Relaxed structures from a DFT study of an O vacancy in a stack of amorphous Ta2O5 between TiN(001) electrodes with 5.2 more O per nm²

They can include metastable forms and reference structures, such as a clean host or a free molecule. Learned potentials proposed many of the starting structures, and made any amorphous part.

A periodic cell (N65O111Ta40Ti65), relaxed in r2SCAN:
281
Lattice="10.79 0 0 0 10.79 0 -1.1909 1.031 29.9205" pbc="T T T"
Ti 7.988 9.612 0.008
Ti 9.65 1.344 0.055
Ti 7.154 2.915 0.093
Ti 0.597 3.772 0.121
Ti 6.377 7.142 0.125
Ti 10.481 7.918 0.058
Ti 1.364 10.45 0.14
N 2.637 4.192 0.232
N 3.451 0.019 0.277
N 7.573 0.87 0.306
N 0.976 1.733 0.307
N 5.085 2.522 0.268
N 9.243 3.347 0.301
N 6.799 5.01 0.299
N 0.118 5.879 0.265
N 4.249 6.714 0.303
N 8.431 7.508 0.259
N 1.812 8.371 0.319
N 5.932 9.204 0.271
N 10.07 10.025 0.315
Ti 5.514 0.452 0.398
Ti 3.854 8.756 0.385
N 5.517 0.47 2.337
N 9.669 1.307 2.332
N 3.027 2.134 2.343
N 7.174 2.956 2.312
N 0.541 3.795 2.3
Ti 2.627 4.182 2.341
N 4.693 4.614 2.313
Ti 6.781 5.039 2.336
N 8.842 5.444 2.326
Ti 0.123 5.86 2.333
N 2.193 6.268 2.322
N 6.356 7.099 2.311
Ti 8.449 7.504 2.347
N 10.492 7.933 2.305
N 3.859 8.765 2.319
N 8.013 9.594 2.32
N 1.357 10.433 2.311
Ti 3.393 0.115 2.393
Ti 7.632 0.893 2.39
Ti 0.952 1.722 2.362
Ti 5.081 2.601 2.372
Ti 9.244 3.388 2.357
Ti 4.259 6.617 2.372
Ti 1.734 8.338 2.375
Ti 5.999 9.148 2.396
Ti 10.065 10.017 2.353
Ti 5.526 0.467 4.422
N 2.617 4.205 4.441
N 0.113 5.862 4.445
Ti 6.361 7.107 4.442
Ti 3.867 8.761 4.443
Ti 1.36 10.43 4.44
N 7.596 0.887 4.494
Ti 9.662 1.317 4.476
N 0.95 1.717 4.464
Ti 3.03 2.134 4.525
N 5.107 2.547 4.478
Ti 7.186 2.964 4.479
N 9.25 3.378 4.474
Ti 0.522 3.801 4.454
Ti 4.7 4.622 4.468
N 6.765 5.033 4.485
Ti 8.833 5.437 4.464
Ti 2.187 6.267 4.48
N 4.275 6.683 4.465
N 8.418 7.522 4.467
Ti 10.482 7.924 4.477
N 1.775 8.35 4.453
N 5.94 9.177 4.479
Ti 8.003 9.604 4.471
N 10.077 10.019 4.468
N 3.441 10.845 4.472
Ti 0.082 5.861 6.549
Ti 1.769 8.372 6.531
N 5.527 0.472 6.589
Ti 7.607 0.888 6.602
N 9.658 1.31 6.634
Ti 0.918 1.688 6.562
N 3.035 2.127 6.631
Ti 5.15 2.565 6.595
Ti 9.225 3.393 6.601
N 0.533 3.791 6.586
Ti 2.633 4.21 6.551
N 4.701 4.613 6.624
Ti 6.765 5.053 6.635
N 8.825 5.456 6.6
N 2.194 6.277 6.598
Ti 4.31 6.66 6.555
N 6.345 7.104 6.603
Ti 8.388 7.506 6.601
N 10.48 7.943 6.598
N 3.858 8.758 6.572
Ti 5.955 9.186 6.583
N 8.008 9.604 6.624
Ti 10.065 10.032 6.567
N 1.363 10.429 6.586
Ti 3.448 10.841 6.562
N 7.184 2.971 6.654
N 0.974 1.701 8.61
Ti 3.023 2.125 8.627
N 9.271 3.415 8.634
N 2.617 4.192 8.584
N 0.1 5.869 8.612
N 4.267 6.667 8.648
N 8.397 7.519 8.648
N 1.762 8.343 8.566
N 5.918 9.181 8.588
N 3.442 10.853 8.622
N 7.603 0.895 8.707
N 5.121 2.534 8.684
N 6.754 5.067 8.736
Ti 2.194 6.262 8.738
Ti -0.265 7.955 8.721
Ti 3.829 8.713 8.733
N 10.076 10.047 8.663
Ti 0.531 3.825 8.779
Ti 7.224 2.986 8.92
Ti 1.349 10.432 8.92
Ti 5.524 0.457 8.97
Ti 9.71 1.306 8.969
Ti 4.631 4.575 9.027
Ti 6.293 7.129 9.039
Ti 8.011 9.612 8.95
Ti 8.85 5.527 9.127
O 3.639 8.809 10.533
O 0.64 3.731 10.57
O 2.17 6.134 10.644
O -0.289 7.98 10.571
O 7.531 3.144 10.735
O 7.775 9.511 10.741
O 1.615 10.441 10.685
O 5.253 10.997 10.707
O 10.024 1.484 10.791
O 4.277 4.275 10.788
O 6.166 7.455 10.796
O 9.001 5.824 10.901
O 3.215 1.705 11.202
Ta 3.443 10.45 11.412
Ta 0.202 2.566 12.014
Ta 9.853 7.226 12.09
Ta 6.689 8.789 12.177
Ta 3.929 3.083 12.319
Ta 2.185 5.689 12.391
O 5.748 2.757 12.497
Ta 7.548 3.468 12.588
O 9.566 3.48 12.719
O 1.972 3.701 12.675
O 4.765 9.505 12.672
O 8.16 7.763 12.836
O 0.37 6.04 12.854
O 2.901 7.267 13.029
O -0.095 8.75 12.986
O 0.799 1.124 13.131
O 6.954 5.13 13.207
O 2.56 10.037 13.183
O 7.069 10.373 13.22
O 4.079 4.984 13.321
O 5.631 7.567 13.624
O 3.805 2.042 14.049
O 7.758 2.24 14.018
Ta 0.632 10.155 13.953
Ta 3.777 8.589 14.123
O 9.527 10.751 14.135
Ta 5.558 5.778 14.444
Ta 7.852 11.264 14.691
O 1.705 8.517 14.925
O 5.625 3.979 15.354
O 4.185 6.897 15.445
O 4.24 9.773 15.548
O 6.005 1.052 15.729
Ta 4.567 2.448 15.674
O 7.03 6.321 15.797
O 9.717 7.936 15.78
O 7.227 9.675 15.775
O 0.537 10.49 15.862
O 3.09 3.543 16.197
O 0.978 5.821 16.215
Ta 0.825 7.656 16.448
O 8.881 1.071 16.5
Ta 7.967 8.06 16.488
O 0.576 2.713 16.608
Ta 0.084 1.044 17.133
Ta 5.367 10.309 17.054
O 5.732 8.393 17.229
O 4.158 1.346 17.345
Ta 1.757 4.311 17.301
O 2.519 8.021 17.32
O 7.611 3.324 17.453
O 5.287 5.446 17.514
Ta 4.128 7.016 17.536
Ta 7.093 5.136 17.684
O 8.391 6.557 17.857
O 2.875 5.594 18.033
O 8.519 8.996 17.998
O 6.725 11.156 18.222
O 1.542 11.269 18.221
Ta 8.062 1.654 18.284
O 0.107 7.795 18.255
O 4.096 10.091 18.626
O 9.853 1.215 18.773
O 2.483 2.976 18.765
O 0.434 4.402 18.759
Ta 3.103 1.105 19.145
O 4.541 7.542 19.266
Ta 9.339 7.779 19.366
O 6.999 5.139 19.511
O 7.963 2.436 20.038
O 7.379 7.982 20.164
O 4.646 1.311 20.348
Ta 1.172 3.628 20.307
Ta 3.654 8.872 20.323
O 9.182 6.288 20.453
O 2.529 10.437 20.671
O 1.858 1.843 20.768
O 9.631 9.067 20.797
O 2.346 4.84 20.975
O 2.715 7.523 21.138
O 7.089 10.666 21.142
O -0.485 3.441 21.232
Ta 7.19 6.287 21.16
O 5.312 5.996 21.367
O 4.838 9.301 21.638
Ta 8.467 3.092 21.761
Ta 8.044 9.216 21.815
Ta 5.615 0.894 21.971
O 7.894 4.783 22.21
Ta 3.547 5.956 22.157
O 6.648 2.342 22.308
Ta 2.065 11.546 22.466
O 7.417 7.592 22.624
O 3.972 1.468 22.933
O 3.962 4.38 23.136
O 0.414 11.053 23.142
O 1.803 6.039 23.232
O 9.085 2.105 23.257
O 1.805 2.458 23.328
O 4.214 7.309 23.381
O 8.756 10.054 23.356
O 2.856 10 23.483
O 5.829 10.442 23.543
Ta 4.463 9.144 23.794
Ta 9.62 11.448 24.35
Ta 3.351 2.999 24.355
Ta 1.429 5.984 24.991
O 0.677 7.834 25.142
O 5.185 3.084 25.252
O 2.427 4.31 25.326
O -0.243 5.223 25.432
O 0.197 1.606 25.512
O 4.678 8.739 25.621
O 8.282 1.117 25.734
O 2.966 1.569 25.717
O 7.954 4.323 25.897
O -0.956 10.097 25.905
O 5.583 5.918 25.991
O 2.759 6.871 26.048
Ta 6.161 4.17 26.355
O 9.395 7.35 26.534
Ta 0.095 8.665 26.682
Ta 1.465 1.196 26.772
Ta 9.197 5.542 26.784
Ta 4.424 7.181 26.773
O 1.557 10.089 26.905
Ta 8.784 11.212 27.437
O 1.849 2.66 28.045
O 5.883 3.754 28.12
O 7.677 6.079 28.061
O 0.906 7.602 28.11
O 7.087 10.673 28.119
O 8.491 2.189 28.189
O -0.614 4.833 28.173
O 3.757 5.864 28.151
O 5.05 8.191 28.223
O 9.429 9.325 28.188
O -0.116 11.61 28.169
Ti 1.861 3.107 29.779
Ti 7.634 6.404 29.806
Ti 3.506 5.657 29.883
Ti 1.016 7.348 29.888

A periodic cell (N65O111Ta40Ti65), relaxed in r2SCAN:
281
Lattice="10.79 0 0 0 10.79 0 -1.1909 1.031 29.9205" pbc="T T T"
Ti 9.616 1.372 0.061
Ti 7.107 2.942 0.128
Ti 6.31 7.191 0.104
Ti 10.383 7.918 0.097
Ti 0.548 3.809 0.15
N 2.593 4.233 0.212
N 0.047 5.904 0.238
N 4.188 6.779 0.216
N 8.373 7.539 0.243
N 5.871 9.252 0.214
Ti 1.319 10.463 0.194
N 3.404 0.088 0.311
N 7.537 0.895 0.301
N 0.93 1.761 0.303
N 5.038 2.569 0.27
N 9.196 3.366 0.297
N 6.751 5.032 0.278
N 1.779 8.414 0.26
N 10.028 10.044 0.286
Ti 5.474 0.498 0.384
N 5.476 0.505 2.324
N 9.629 1.332 2.315
N 2.988 2.17 2.307
N 7.128 2.987 2.301
N 0.5 3.831 2.285
Ti 2.591 4.258 2.321
N 4.647 4.666 2.284
Ti 6.726 5.079 2.312
N 8.791 5.478 2.307
Ti 0.06 5.896 2.314
N 2.152 6.314 2.264
Ti 4.218 6.735 2.295
N 6.298 7.138 2.274
Ti 8.369 7.547 2.327
N 10.45 7.965 2.275
Ti 1.778 8.375 2.322
N 3.817 8.803 2.321
N 7.959 9.624 2.308
Ti 10.031 10.04 2.336
N 1.314 10.457 2.301
Ti 7.598 0.901 2.378
Ti 0.911 1.759 2.354
Ti 5.033 2.628 2.363
Ti 9.199 3.417 2.352
Ti 5.871 9.18 2.351
Ti 3.372 10.858 2.364
Ti 5.487 0.501 4.406
N 0.911 1.75 4.448
Ti 0.495 3.837 4.422
N 2.579 4.243 4.419
Ti 4.653 4.659 4.435
Ti 8.79 5.481 4.442
N 0.074 5.897 4.423
Ti 2.151 6.313 4.443
N 4.234 6.725 4.426
Ti 6.314 7.14 4.412
N 8.374 7.554 4.447
Ti 10.439 7.96 4.442
N 1.739 8.384 4.421
N 5.894 9.212 4.449
N 10.034 10.048 4.45
Ti 1.325 10.455 4.41
N 7.556 0.917 4.478
Ti 9.619 1.336 4.458
Ti 2.999 2.166 4.497
N 5.067 2.584 4.463
Ti 7.132 3 4.457
N 9.21 3.411 4.46
N 6.721 5.069 4.464
Ti 3.822 8.798 4.471
Ti 7.963 9.627 4.451
N 3.402 10.874 4.456
Ti 0.88 1.721 6.54
Ti 2.595 4.25 6.526
Ti 0.045 5.889 6.525
Ti 4.277 6.696 6.541
Ti 1.739 8.402 6.511
Ti 3.41 10.87 6.548
N 5.489 0.505 6.576
Ti 7.573 0.916 6.585
N 9.622 1.341 6.619
N 2.999 2.161 6.602
Ti 5.115 2.6 6.574
N 7.148 3.003 6.637
Ti 9.191 3.423 6.582
N 0.499 3.825 6.566
N 4.664 4.647 6.591
Ti 6.728 5.086 6.617
N 8.787 5.489 6.579
N 2.158 6.311 6.571
N 6.308 7.137 6.584
Ti 8.344 7.539 6.582
N 10.443 7.974 6.573
N 3.823 8.788 6.569
Ti 5.91 9.216 6.567
N 7.972 9.634 6.603
Ti 10.034 10.068 6.55
N 1.326 10.46 6.563
N 0.944 1.73 8.59
Ti 2.992 2.15 8.591
N 9.246 3.447 8.617
N 2.588 4.229 8.559
N 0.07 5.9 8.591
N 4.235 6.692 8.63
N 8.362 7.549 8.63
N 1.726 8.376 8.551
N 5.89 9.213 8.578
N 10.043 10.076 8.643
N 3.406 10.884 8.612
N 7.569 0.923 8.693
N 5.085 2.571 8.674
N 6.716 5.094 8.721
Ti 2.16 6.299 8.724
Ti -0.296 7.992 8.7
Ti 3.794 8.755 8.691
Ti 0.504 3.853 8.769
Ti 9.679 1.333 8.943
Ti 7.189 3.023 8.904
Ti 7.971 9.638 8.938
Ti 1.322 10.464 8.927
Ti 5.495 0.489 8.957
Ti 4.584 4.599 9.036
Ti 6.259 7.152 9.029
Ti 8.829 5.556 9.109
O 3.621 8.824 10.516
O 0.652 3.74 10.559
O 2.146 6.177 10.62
O -0.317 8.017 10.554
O 7.522 3.173 10.716
O 7.745 9.536 10.733
O 1.599 10.463 10.684
O 5.231 11.022 10.695
O 10.011 1.501 10.771
O 4.216 4.304 10.802
O 6.154 7.463 10.79
O 9.007 5.837 10.88
O 3.202 1.704 11.232
Ta 3.441 10.443 11.407
Ta 0.205 2.562 11.995
Ta 9.868 7.232 12.074
Ta 6.693 8.787 12.174
Ta 3.923 3.076 12.332
Ta 2.204 5.69 12.36
O 5.751 2.768 12.477
Ta 7.555 3.465 12.575
O 9.574 3.48 12.703
O 1.978 3.712 12.683
O 4.773 9.495 12.664
O 0.394 6.041 12.826
O 8.177 7.763 12.815
O 2.925 7.254 13.027
O -0.068 8.738 12.991
O 0.794 1.117 13.118
O 6.979 5.126 13.211
O 2.573 10.032 13.19
O 7.079 10.35 13.25
O 4.108 4.981 13.341
O 5.649 7.56 13.628
O 7.771 2.219 13.992
Ta 0.65 10.152 13.956
O 3.829 2.046 14.065
Ta 3.791 8.583 14.128
O 9.547 10.73 14.151
Ta 5.576 5.769 14.444
Ta 7.874 11.257 14.703
O 1.736 8.506 14.938
O 5.668 3.966 15.358
O 4.212 6.89 15.456
O 4.286 9.76 15.551
O 6.044 1.046 15.736
Ta 4.606 2.445 15.687
O 7.068 6.316 15.809
O 9.754 7.934 15.799
O 7.261 9.677 15.813
O 0.583 10.5 15.863
O 3.137 3.534 16.228
O 1.012 5.805 16.25
O 8.925 1.075 16.515
Ta 0.861 7.642 16.468
Ta 8.002 8.044 16.509
O 0.618 2.707 16.646
Ta 5.421 10.293 17.054
Ta 0.133 1.032 17.155
O 5.774 8.374 17.236
Ta 1.803 4.3 17.336
O 2.56 8.006 17.335
O 4.215 1.33 17.363
O 7.653 3.312 17.481
O 5.323 5.427 17.515
Ta 4.171 7.002 17.54
Ta 7.132 5.125 17.694
O 8.433 6.543 17.869
O 8.55 8.976 18.029
O 2.92 5.587 18.061
O 6.769 11.152 18.238
O 1.606 11.264 18.239
Ta 8.111 1.639 18.306
O 0.142 7.799 18.27
O 4.157 10.065 18.639
O 9.898 1.171 18.792
O 2.554 2.958 18.789
O 0.503 4.381 18.809
Ta 3.178 1.076 19.155
O 4.607 7.511 19.277
Ta 9.38 7.773 19.395
O 7.035 5.137 19.521
O 8.036 2.415 20.073
O 7.448 7.957 20.214
Ta 1.259 3.594 20.342
Ta 3.739 8.833 20.345
O 4.727 1.256 20.385
O 9.243 6.249 20.449
O 2.591 10.389 20.686
O 1.963 1.808 20.785
O 9.725 9.013 20.856
O 2.427 4.806 21.023
Ta 7.279 6.261 21.175
O 2.817 7.488 21.187
O 7.219 10.626 21.229
O -0.396 3.38 21.264
O 5.394 5.947 21.414
O 4.928 9.286 21.65
Ta 8.556 3.033 21.805
Ta 8.186 9.191 21.941
Ta 5.712 0.838 21.999
O 7.993 4.732 22.217
Ta 3.64 5.913 22.201
O 6.744 2.287 22.364
Ta 2.186 11.482 22.459
O 7.536 7.543 22.672
O 4.043 1.41 22.97
O 4.013 4.339 23.204
O 0.541 10.988 23.151
O 9.223 2.068 23.32
O 1.857 2.406 23.324
O 1.872 6.017 23.282
O 4.322 7.262 23.415
O 2.942 9.932 23.496
O 8.927 10 23.459
O 5.926 10.394 23.577
Ta 4.557 9.1 23.812
Ta 3.346 2.951 24.386
Ta -0.935 11.457 24.415
Ta 1.444 5.937 25.022
O 0.554 7.697 25.181
O 5.168 2.977 25.297
O 2.435 4.263 25.372
O -0.257 5.139 25.478
O 0.321 1.571 25.623
O 4.736 8.716 25.64
O 8.389 0.932 25.743
O 2.98 1.535 25.779
O 7.919 4.049 25.946
O 5.585 5.847 25.976
O 2.763 6.902 26.001
O -0.601 10.071 25.982
O 9.012 7.17 26.316
Ta 6.101 4.088 26.393
Ta 9.114 5.308 26.746
Ta -0.366 8.332 26.663
Ta 4.441 7.138 26.755
Ta 1.607 1.272 27.018
Ta 8.824 11.199 27.485
O 2.373 10.464 27.919
O 7.64 5.96 28.038
O 0.743 7.622 28.039
O 1.846 2.792 28.07
O 5.79 3.699 28.144
O 3.721 5.858 28.115
O 7.054 10.738 28.109
O 8.515 2.182 28.183
O -0.679 4.781 28.177
O 5.076 8.148 28.194
O 9.244 9.255 28.151
O -0.074 11.539 28.166
Ti 2.593 9.949 29.673
Ti 7.578 6.396 29.77
Ti 1.81 3.178 29.91
Ti 3.464 5.673 29.857
Ti 0.988 7.424 29.888
Ti 6.747 10.688 29.889
